Relaxed structures: GaN/Al0.375Ga0.625N on Al0.375Ga0.625N(0001)

Each layer is strained to the substrate's lattice, and an alloy is one quasirandom cell.

A superlattice of the two layers (Al8Ga40N48), relaxed in r2SCAN:
96
Lattice="6.304 0 0 -3.152 5.4594 0 0 0 30.9421" pbc="T T T"
N 1.571 4.547 0.609
N 0 1.822 0.67
N 3.151 1.819 0.675
N -1.573 4.548 0.666
Ga 1.575 0.908 1.315
Ga 4.728 0.901 1.303
Ga 0.006 3.643 1.31
Ga 3.144 3.644 1.3
N 1.575 0.909 3.263
N 4.728 0.906 3.255
N 0.002 3.641 3.26
N 3.149 3.642 3.253
Ga -0.002 1.819 3.908
Ga 3.153 1.82 3.904
Ga -1.577 4.548 3.908
Ga 1.576 4.549 3.913
N -0.001 1.82 5.858
N 3.152 1.82 5.855
N -1.577 4.548 5.858
N 1.576 4.549 5.861
Ga 1.576 0.91 6.505
Ga 4.727 0.91 6.508
Ga -0.001 3.639 6.508
Ga 3.152 3.639 6.508
N 1.577 0.91 8.456
N 4.727 0.91 8.458
N 0 3.639 8.458
N 3.152 3.639 8.458
Ga 0 1.819 9.107
Ga 3.152 1.819 9.11
Ga -1.576 4.55 9.107
Ga 1.576 4.549 9.107
N 0.001 1.819 11.056
N 3.152 1.819 11.062
N 1.576 4.55 11.057
N -1.576 4.55 11.057
Ga 1.574 0.909 11.711
Ga 4.73 0.909 11.708
Ga 0 3.639 11.704
Ga 3.152 3.641 11.708
N 0 3.639 13.65
N 1.574 0.908 13.663
N 4.731 0.909 13.658
N 3.153 3.643 13.658
Ga -0.001 1.824 14.312
Ga 3.154 1.821 14.299
Ga -1.573 4.546 14.311
Ga 1.573 4.547 14.306
N 3.155 1.821 16.242
N -0.002 1.862 16.267
N -1.54 4.526 16.267
N 1.54 4.528 16.258
Ga 1.577 0.91 16.879
Ga 4.728 0.906 16.89
Al 0.004 3.641 16.891
Ga 3.149 3.641 16.892
N 1.58 0.911 18.818
N 4.726 0.871 18.84
N 0.037 3.661 18.791
N 3.117 3.657 18.844
Ga 0 1.824 19.451
Ga 3.154 1.819 19.475
Ga -1.571 4.548 19.455
Al 1.573 4.549 19.452
N 1.608 4.57 21.348
N 0.001 1.782 21.397
N 3.152 1.818 21.434
N -1.606 4.571 21.405
Al 1.573 0.912 22
Al 4.732 0.905 21.988
Ga 0.006 3.64 21.996
Al 3.147 3.644 21.979
N 1.538 0.929 23.891
N 4.767 0.927 23.88
N 0.002 3.601 23.933
N 3.149 3.646 23.861
Al -0.002 1.817 24.531
Ga 3.154 1.821 24.513
Ga -1.58 4.55 24.538
Ga 1.579 4.553 24.539
N -0.004 1.859 26.429
N 3.155 1.822 26.458
N -1.544 4.528 26.488
N 1.543 4.532 26.482
Ga 1.569 0.914 27.086
Ga 4.734 0.911 27.101
Al 0.003 3.634 27.089
Ga 3.149 3.642 27.111
N 1.574 0.912 29.027
N 0.036 3.656 28.989
N 4.73 0.871 29.051
N 3.117 3.659 29.058
Ga -0.001 1.828 29.666
Ga 3.153 1.819 29.673
Ga -1.568 4.545 29.659
Al 1.568 4.545 29.656
